Relaxed surfaces of WSi7Se8S7F (P1)

Miller indices refer to the conventional cell with roughly a = 6.6 Å, b = 9.9 Å, c = 12.1 Å, alpha = 50.5°, beta = 105.1°, gamma = 97.6°. A slab's termination, or an adsorbate's site, needn't be the most stable one. Unless it was free, the lattice is the bulk crystal's, which may come from another functional.

A (100) slab (2 F, 14 S, 16 Se, 14 Si and 2 W atoms, net moment 6 μB), relaxed in r2SCAN+rVV10 with the first 23 atoms held:
48
Lattice="9.568 0 0 -2.268 9.6287 0 0 0 25.063" pbc="T T F"
Si 0.066 4.821 10.101
Si 3.408 5.89 10.123
Si 3.599 9.54 10.252
Si 9.052 1.23 10.409
S 7.613 5.623 10.462
S 4.286 4.061 10.756
S 3.888 0.271 10.947
Se 4.804 7.642 10.868
Se 1.411 6.395 11.081
F -2.007 9.566 11.132
Se 0.728 2.96 11.231
Se 7.031 1.538 11.348
Se 5.171 5.569 13.715
Se 4.879 1.917 14.189
Se 1.365 0.887 14.298
S 8.112 3.272 14.365
S 1.935 4.338 14.386
Se -1.401 6.924 14.447
S 1.942 8.194 14.513
Si 6.046 3.796 14.708
S 5.375 9.006 14.804
Si 2.829 2.477 14.995
Si -0.083 8.566 15.17
Se 6.484 6.769 7.335
Se 6.2 3.119 7.821
Se 2.674 2.081 7.951
S -0.148 4.464 8.02
S 3.248 5.524 8.042
Se -0.096 8.108 8.129
S 3.239 9.385 8.173
Si 7.353 5.007 8.344
S 8.94 0.561 8.463
Si 4.149 3.662 8.642
Si 3.481 0.13 8.827
W 7.256 8.006 9.357
W 5.959 6.826 15.702
Si 8.333 3.632 16.444
Si 2.108 4.701 16.462
Si 2.297 8.342 16.598
Si 7.732 0.047 16.758
S 6.319 4.451 16.803
S 2.991 2.885 17.107
Se 3.501 6.439 17.213
S 0.32 8.705 17.293
Se 0.111 5.205 17.418
F 6.253 8.394 17.489
Se 8.959 1.779 17.604
Se 5.712 0.337 17.71

A (110) slab (3 F, 21 S, 24 Se, 21 Si and 3 W atoms, net moment 7 μB), relaxed in r2SCAN+rVV10 with the first 24 atoms held:
72
Lattice="10.4907 0 0 4.6709 11.1438 0 0 0 29.3288" pbc="T T F"
S 9.026 4.358 12.37
Si 12.948 6.292 12.664
S 11.24 9.908 12.657
F 5.928 10.734 12.711
Si 10.552 0.699 13.085
Se 3.811 8.152 13.191
Se 6.523 2.118 13.391
Se 1.344 2.47 13.74
Si 7.547 4.078 13.917
Se 8.708 7.683 13.851
Si 10.421 4.238 13.971
Si 12.766 9.647 14.107
Se 6.056 5.661 14.327
Si 9.999 9.423 14.359
Se 11.896 5.86 14.631
Se 3.935 0.011 14.901
Se 9.492 0.085 14.971
Si 5.332 1.758 15.293
S 8.955 4.221 15.617
S 11.585 9.156 15.809
W 7.74 6.555 15.921
S 4.05 3.319 16.038
S 6.489 8.582 16.404
S 6.687 1.643 16.958
S 6.157 7.445 7.349
F 8.532 2.862 7.58
S 3.79 1.728 7.834
Si 7.543 4 8.104
Si 10.596 9.119 8.202
Se 3.528 5.262 8.316
Se 8.958 5.683 8.799
Si 4.64 7.171 8.849
Se 6.833 0.045 8.854
Se 5.792 10.821 8.943
Si 7.515 7.416 9.004
Se 13.646 8.773 9.238
Si 5.224 1.529 9.394
Si 2.439 1.405 9.476
Se 8.808 9.164 9.654
Se 11.485 3.152 9.834
Se 6.46 3.376 10.009
Si 2.376 4.901 10.25
S 5.979 7.332 10.592
W 4.759 9.662 10.929
S 11.598 6.461 11.038
S 3.898 1.235 11.054
S 9.346 0.562 11.422
S 3.729 4.766 11.924
S 1.532 1.159 17.522
Si 5.404 3.204 17.637
S 3.84 6.987 17.588
F 8.909 7.501 17.653
Si 7.755 8.66 18.041
Se 6.791 5.003 18.19
Se 14.035 10.186 18.45
Se 11.622 4.918 18.545
Se 9.243 10.303 18.588
Si 3.069 0.772 18.934
Si 5.314 6.584 19.047
Si 10.609 0.71 19.154
Si 13.043 6.539 19.261
Se 4.181 2.675 19.636
Se 9.615 2.565 19.894
Se 6.749 8.093 19.972
Se 11.613 8.082 20.034
W 1.516 3.163 20.219
Si 12.843 10.026 20.469
S 1.761 0.654 20.664
S 4.097 5.981 20.667
S 6.832 0.386 20.839
S 12.056 4.04 22.115
S 14.105 10.143 22.067

A (010) slab (2 F, 14 S, 16 Se, 14 Si and 2 W atoms, net moment 6.9 μB), relaxed in r2SCAN+rVV10 with the first 18 atoms held:
48
Lattice="6.5835 0 0 3.1665 11.6608 0 0 0 29.5046" pbc="T T F"
Se 2.365 2.989 13.072
Si 2.129 5.26 13.084
S 6.975 6.356 13.303
S 4.921 0.401 13.36
Si 3.41 11.129 13.382
Se 3.539 8.773 13.473
F 2.904 5.631 14.52
Se 5.567 3.432 14.985
W 8.125 7.48 15.126
S 1.008 0.22 15.216
Si 5.666 1.176 15.225
Se 6.582 9.429 15.159
Se 6.454 6.469 16.763
Si 6.597 4.249 16.858
S 2.955 8.84 16.906
Si 7.685 10.045 16.976
Se 4.585 0.648 17.154
S 1.951 3.344 17.195
S 2.787 5.2 6.837
Se 7.748 8.627 7.126
Se 5.85 2.555 7.369
Si 8.036 6.43 7.545
Se 6.389 5.959 8.981
Se 7.655 11.562 8.99
Si 6.651 3.707 9.055
W 6.737 0.959 9.16
Si 8.275 9.446 9.2
S 2.043 2.762 9.375
S 3.741 8.904 9.644
S 7.377 8.632 10.981
S 5.853 3.257 11.067
Si 1.175 2.343 11.304
Se 3.419 5.899 11.346
Se 1.437 0.02 11.417
Si 2.799 8.081 11.367
S 5.662 3.605 18.678
S 6.975 9.3 18.856
Se 1.339 0.459 18.96
Si 0.999 2.689 19.009
Si 2.322 8.419 19.037
Se 2.822 6.193 19.074
Si 7.937 5.561 20.646
Se 3.602 9.184 20.69
S 4.864 0.685 20.781
Si 3.273 11.486 20.798
Se 1.831 3.38 21.017
S 6.669 6.763 21.502
F 0.997 0.094 22.09

A (111) slab (3 F, 21 S, 24 Se, 21 Si and 3 W atoms, net moment 5 μB), relaxed in r2SCAN+rVV10 with the first 27 atoms held:
72
Lattice="9.568 0 0 -0.9702 12.5345 0 0 0 29.3967" pbc="T T F"
Se 2.663 2.519 11.816
Se 6.176 3.463 12.244
Se 6.101 10.081 12.278
Si 4.897 12.03 12.707
S -0.158 4.542 13.081
Si 4.126 3.537 13.223
Si 9.052 0.553 13.511
F -0.709 11.606 13.479
S 2.918 11.988 13.489
Si 7.344 4.82 13.643
S 3.233 5.451 13.64
Se 6.469 6.852 13.684
Se 7.031 0.343 14.476
Se -0.103 7.65 15.001
Se 0.728 1.628 15.095
Si 0.066 3.806 15.063
S 4.286 2.819 15.243
Si 3.408 4.716 15.623
S 3.239 8.712 15.701
S 7.613 4.315 15.78
W 7.254 6.926 16.041
S 6.673 9.264 16.363
Si 1.214 8.7 16.456
Se 1.411 4.667 16.705
Se 0.395 10.823 16.691
Se 3.908 11.767 17.119
Se 4.804 5.85 17.152
Si 7.25 5.318 7.036
Se 7.511 7.901 7.261
S 5.022 5.801 7.371
S 1.227 8.812 8.231
F 1.244 3.561 8.272
Si 5.582 7.474 8.473
Si 0.54 4.967 8.555
S 4.484 9.308 8.688
Si 8.759 9.131 8.796
Se 7.739 11.087 8.789
Se 7.976 4.682 9.249
Se 1.922 5.824 10.204
Si 1.414 8.018 10.208
Se 1.196 11.857 10.159
S 5.831 7.033 10.539
S 5.5 0.4 10.826
Si 4.764 8.859 10.758
S -0.617 8.566 10.9
W 8.541 11.16 11.162
S 8.936 0.962 11.491
Si 3.481 0.397 11.591
Se 2.775 8.847 11.846
Si 3.601 7.803 17.587
S 8.107 0.367 18.042
Si 1.847 11.835 18.105
F 7.557 7.324 18.315
S 1.918 1.228 18.449
S 1.624 7.756 18.364
Si 6.797 8.814 18.389
Se 5.215 2.544 18.578
Si 6.075 0.391 18.662
Se 4.772 8.613 19.361
S 9.232 4.184 19.694
Se 8.141 9.83 19.923
Si 7.333 11.946 19.951
S 1.958 11.185 20.149
Si 2 0.545 20.457
S 5.291 12.08 20.608
S 4.315 5.107 20.733
W 4.846 3.085 20.864
Si 8.019 4.984 21.024
Se -0.011 0.501 21.514
Se 7.402 6.784 21.899
Se 3.115 1.844 22.018
Se 6.862 3.046 22.007

A (011) slab (4 F, 28 S, 32 Se, 28 Si and 4 W atoms, net moment 10 μB), relaxed in r2SCAN+rVV10 with the first 48 atoms held:
96
Lattice="6.5835 0 0 -3.7722 18.7606 0 0 0 33.8066" pbc="T T F"
Se 2.365 3.531 12.35
Se 0.479 12.911 12.35
Si -0.918 6.338 12.564
Si -2.804 15.718 12.564
S 5.76 1.986 13.23
S 3.874 11.367 13.23
S 1.008 6.888 13.346
S -0.878 16.269 13.346
Si 6.405 0.009 13.809
Si 4.518 9.389 13.809
Si 1.073 2.596 13.973
Si -0.813 11.977 13.973
S 4.921 5.277 14.283
S 3.035 14.657 14.283
S 1.675 0.656 14.827
S -0.211 10.036 14.827
Si 0.243 5.839 15.028
Si -1.643 15.219 15.028
Se 3.416 8.275 15.37
Se 1.53 17.655 15.37
Se 1.47 4.048 15.7
Se -0.416 13.428 15.7
Se 5.173 1.925 16.836
Se 3.287 11.305 16.836
Se 0.372 7.288 16.887
Se -1.514 16.668 16.887
W 0.261 0.005 16.971
W -1.625 9.385 16.971
S 4.35 5.169 18.096
S 2.464 14.549 18.096
Si 5.316 3.297 18.582
Si -0.325 5.919 18.64
Si 3.43 12.678 18.582
Si -2.211 15.3 18.64
F 1.624 0.593 18.826
F -0.263 9.973 18.826
S 3.809 8.562 18.948
S 1.922 17.942 18.948
S 0.671 4.101 19.12
S -1.215 13.481 19.12
Si -1.038 9.024 19.965
Si -2.924 18.404 19.965
Se 4.287 2.254 20.339
Se 2.401 11.634 20.339
Se 0.21 7.214 20.44
Se -1.676 16.594 20.44
Se 3.305 5.641 21.333
Se 1.418 15.021 21.333
Se 3.685 14.37 7.054
S -0.638 8.023 8.398
W -1.189 13.235 8.403
Si 1.618 8.812 8.51
S -0.602 16.888 8.479
Si -2.486 15.851 8.697
S 2.904 17.651 8.747
S 1.809 1.83 8.799
Si -1.798 18.495 9.271
F 0.829 12.708 9.363
Si 0.201 6.593 9.543
S 2.218 6.747 9.534
S -1.58 11.236 9.595
F 4.293 2.589 10.233
Si 0.279 11.58 10.487
Se -2.801 14.5 10.594
Si 2.847 2.067 10.657
Se -0.877 5.006 10.686
Se 1.62 9.84 10.725
Se -0.875 18.733 11.366
Se 4.594 8.201 11.853
Se 2.472 17.474 11.963
Se 1.04 1.072 21.729
Se -0.897 10.486 21.694
Si 4.359 3.752 21.993
Si 2.501 13.145 22.014
S -0.324 4.231 22.837
S -2.15 13.648 22.811
S 0.85 18.119 22.888
S 2.682 8.632 22.996
Si 3.689 6.758 23.323
Si 4.661 9.352 23.378
Si 1.283 16.09 23.356
Si 0.001 0.02 23.478
S 3.503 2.619 23.589
S 1.751 12.025 23.689
S -0.938 7.513 23.793
S -2.569 17.2 24.266
Si 5.33 3.218 24.483
Si 3.667 12.537 24.462
Se 0.232 15.029 25.01
Se 2.924 5.665 25.21
Se -1.729 10.738 25.193
Se 0.012 1.501 25.26
W 2.528 15.816 25.501
Se 4.885 4.752 26.15
Se 3.612 13.838 26.365
Se 2.098 17.118 27.27
